Relaxed crystal structures

Ca3Al2O6 (P1), relaxed in r2SCAN:
{"group": "P1", "cell": {"a": 6.44, "b": 6.414, "c": 4.768, "alpha": 89.41, "beta": 89.84, "gamma": 123.2}, "sites": [["Ca", "1a", 0.47, 0.337, 0.6], ["Ca", "1a", 0.7868, 0.2735, 0.106], ["Ca", "1a", 0.1681, 0.6677, 0.6059], ["Al", "1a", 0.1135, -0.0339, 0.1412], ["Al", "1a", 0.8122, -0.0265, 0.6501], ["O", "1a", 0.8864, 0.0046, 0.0074], ["O", "1a", 0.0784, -0.0198, 0.5149], ["O", "1a", 0.4184, 0.2187, 0.0759], ["O", "1a", 0.0781, 0.6788, 0.0848], ["O", "1a", 0.8102, 0.2543, 0.5899], ["O", "1a", 0.5272, 0.7052, 0.5814]]}
